Relaxed surfaces of Cu3Pd (P63/mmc)

Miller indices refer to the conventional cell with roughly a = 5.2 Å, c = 4.2 Å. A slab's termination, or an adsorbate's site, needn't be the most stable one. Unless it was free, the lattice is the bulk crystal's, which may come from another functional.

A (0001) slab (12 Cu and 4 Pd atoms), relaxed in RPBE:
16
Lattice="5.3285 0 0 -2.6642 4.6146 0 0 0 20.771" pbc="T T F"
Cu 1.308 0.755 7.164
Cu 4.021 0.755 7.164
Pd 0 3.076 7.163
Cu 2.664 3.105 7.164
Cu 0 1.515 9.307
Pd 2.664 1.538 9.299
Cu -1.352 3.857 9.307
Cu 1.352 3.857 9.307
Cu 1.312 0.758 11.464
Cu 4.016 0.758 11.464
Pd 0 3.076 11.472
Cu 2.664 3.1 11.464
Cu 0 1.51 13.607
Pd 2.664 1.538 13.608
Cu -1.357 3.86 13.607
Cu 1.357 3.86 13.607

A (0001) slab with H added as an adsorbate (12 Cu, 1 H and 4 Pd atoms), relaxed in RPBE with the first 8 atoms held:
17
Lattice="5.3285 0 0 -2.6642 4.6146 0 0 0 20.771" pbc="T T F"
Cu 1.308 0.755 5.914
Cu 4.021 0.755 5.914
Pd 0 3.076 5.913
Cu 2.664 3.105 5.914
Pd 2.664 1.538 8.049
Cu 0 1.515 8.057
Cu -1.352 3.857 8.057
Cu 1.352 3.857 8.057
Cu 1.329 0.768 10.202
Cu 4.033 0.758 10.219
Pd -0.003 3.074 10.245
Cu 2.673 3.114 10.219
Cu 0.021 1.517 12.401
Pd 2.699 1.558 12.38
Cu -1.34 3.874 12.401
Cu 1.367 3.866 12.361
H 1.378 0.796 13.279

A (0001) slab with H added as an adsorbate (12 Cu, 1 H and 4 Pd atoms), relaxed in RPBE with the first 8 atoms held:
17
Lattice="5.3285 0 0 -2.6642 4.6146 0 0 0 20.771" pbc="T T F"
Cu 1.308 0.755 5.914
Cu 4.021 0.755 5.914
Pd 0 3.076 5.913
Cu 2.664 3.105 5.914
Pd 2.664 1.538 8.049
Cu 0 1.515 8.057
Cu -1.352 3.857 8.057
Cu 1.352 3.857 8.057
Cu 1.311 0.762 10.212
Cu 4.017 0.762 10.212
Pd 0 3.069 10.219
Cu 2.664 3.116 10.246
Cu 0 1.504 12.351
Pd 2.664 1.565 12.386
Cu -1.346 3.861 12.405
Cu 1.346 3.861 12.405
H 2.664 0.05 13.271

A (0001) slab with H added as an adsorbate (12 Cu, 1 H and 4 Pd atoms), relaxed in RPBE with the first 8 atoms held:
17
Lattice="5.3285 0 0 -2.6642 4.6146 0 0 0 20.771" pbc="T T F"
Cu 1.308 0.755 5.914
Cu 4.021 0.755 5.914
Pd 0 3.076 5.913
Cu 2.664 3.105 5.914
Pd 2.664 1.538 8.049
Cu 0 1.515 8.057
Cu -1.352 3.857 8.057
Cu 1.352 3.857 8.057
Cu 1.31 0.756 10.199
Cu 4.019 0.756 10.199
Cu 2.664 3.102 10.199
Pd 0 3.076 10.297
Pd 2.664 1.538 12.314
Cu 0 1.505 12.406
Cu -1.36 3.862 12.406
Cu 1.36 3.862 12.406
H 0 0 13.281

A (0001) slab with H added as an adsorbate (12 Cu, 1 H and 4 Pd atoms), relaxed in RPBE with the first 8 atoms held:
17
Lattice="5.3285 0 0 -2.6642 4.6146 0 0 0 20.771" pbc="T T F"
Cu 1.308 0.755 5.914
Cu 4.021 0.755 5.914
Pd 0 3.076 5.913
Cu 2.664 3.105 5.914
Pd 2.664 1.538 8.049
Cu 0 1.515 8.057
Cu -1.352 3.857 8.057
Cu 1.352 3.857 8.057
Cu 1.303 0.752 10.214
Cu 4.025 0.752 10.214
Pd 0 3.076 10.234
Cu 2.664 3.11 10.214
Cu 0 1.511 12.391
Pd 2.664 1.538 12.374
Cu -1.356 3.859 12.391
Cu 1.356 3.859 12.391
H 2.664 1.538 13.946
